Relaxed crystal structures

Ru2AlGe (Fm-3m), relaxed in r2SCAN:
{"group": "Fm-3m", "cell": {"a": 5.966}, "sites": [["Ru", "8c", 0.25, 0.25, 0.25], ["Al", "4a", 0, 0, 0], ["Ge", "4b", 0.5, 0.5, 0.5]]}

Y2RuAl (Fm-3m), relaxed in r2SCAN:
{"group": "Fm-3m", "cell": {"a": 7.007}, "sites": [["Y", "8c", 0.25, 0.25, 0.25], ["Al", "4a", 0, 0, 0], ["Ru", "4b", 0.5, 0.5, 0.5]]}

Lu2RuAl (Fm-3m), relaxed in r2SCAN:
{"group": "Fm-3m", "cell": {"a": 6.817}, "sites": [["Lu", "8c", 0.25, 0.25, 0.25], ["Al", "4a", 0, 0, 0], ["Ru", "4b", 0.5, 0.5, 0.5]]}

MgRuAl2 (Fm-3m), relaxed in r2SCAN:
{"group": "Fm-3m", "cell": {"a": 6.178}, "sites": [["Al", "8c", 0.25, 0.25, 0.25], ["Mg", "4a", 0, 0, 0], ["Ru", "4b", 0.5, 0.5, 0.5]]}

LiRuAl2 (Fm-3m), relaxed in PBEsol:
{"group": "Fm-3m", "cell": {"a": 5.978}, "sites": [["Al", "8c", 0.25, 0.25, 0.25], ["Li", "4a", 0, 0, 0], ["Ru", "4b", 0.5, 0.5, 0.5]]}

Sc2RuAl (Fm-3m), relaxed in r2SCAN:
{"group": "Fm-3m", "cell": {"a": 6.567}, "sites": [["Sc", "8c", 0.25, 0.25, 0.25], ["Al", "4a", 0, 0, 0], ["Ru", "4b", 0.5, 0.5, 0.5]]}

Lu2RuAl (P4/mmm), relaxed in r2SCAN:
{"group": "P4/mmm", "cell": {"a": 3.402, "c": 6.914}, "sites": [["Lu", "2g", 0, 0, 0.2281], ["Ru", "1c", 0.5, 0.5, 0], ["Al", "1d", 0.5, 0.5, 0.5]]}

Tm2RuAl (P4/mmm), relaxed in r2SCAN:
{"group": "P4/mmm", "cell": {"a": 3.424, "c": 6.993}, "sites": [["Tm", "2g", 0, 0, 0.2268], ["Ru", "1c", 0.5, 0.5, 0], ["Al", "1d", 0.5, 0.5, 0.5]]}

Mg2RuAl (P4mm), relaxed in r2SCAN:
{"group": "P4mm", "cell": {"a": 3.186, "c": 6.73}, "sites": [["Al", "1a", 0, 0, 0], ["Ru", "1b", 0.5, 0.5, 0.1602], ["Mg", "1a", 0, 0, 0.402], ["Mg", "1b", 0.5, 0.5, 0.7212]]}

Li2RuAl (F-43m), relaxed in r2SCAN:
{"group": "F-43m", "cell": {"a": 5.955}, "sites": [["Al", "4a", 0, 0, 0], ["Ru", "4c", 0.25, 0.25, 0.25], ["Li", "4b", 0.5, 0.5, 0.5], ["Li", "4d", 0.75, 0.75, 0.75]]}

LiMgRuAl (F-43m), relaxed in r2SCAN:
{"group": "F-43m", "cell": {"a": 6.136}, "sites": [["Al", "4a", 0, 0, 0], ["Ru", "4c", 0.25, 0.25, 0.25], ["Mg", "4b", 0.5, 0.5, 0.5], ["Li", "4d", 0.75, 0.75, 0.75]]}

RuGaAl (I4mm), relaxed in r2SCAN:
{"group": "I4mm", "cell": {"a": 3.151, "c": 8.318}, "sites": [["Ru", "2a", 0, 0, 0], ["Al", "2a", 0, 0, 0.3405], ["Ga", "2a", 0, 0, 0.6646]]}

Lu2Ru (I4/mmm), relaxed in r2SCAN:
{"group": "I4/mmm", "cell": {"a": 3.339, "c": 12.278}, "sites": [["Ru", "2a", 0, 0, 0], ["Lu", "4e", 0, 0, 0.3703]]}

Lu2RuAl (Amm2), relaxed in r2SCAN:
{"group": "Amm2", "cell": {"a": 4.337, "b": 3.602, "c": 10.742}, "sites": [["Lu", "2a", 0, 0, 0.14], ["Ru", "2a", 0, 0, 0.4244], ["Lu", "2b", 0.5, 0, 0.8427], ["Al", "2b", 0.5, 0, 0.5544]]}

Lu2RuAl (P4/mmm), relaxed in r2SCAN:
{"group": "P4/mmm", "cell": {"a": 3.402, "c": 13.713}, "sites": [["Lu", "1a", 0, 0, 0], ["Lu", "2g", 0, 0, 0.2317], ["Lu", "1b", 0, 0, 0.5], ["Ru", "2h", 0.5, 0.5, 0.1241], ["Al", "2h", 0.5, 0.5, 0.3653]]}
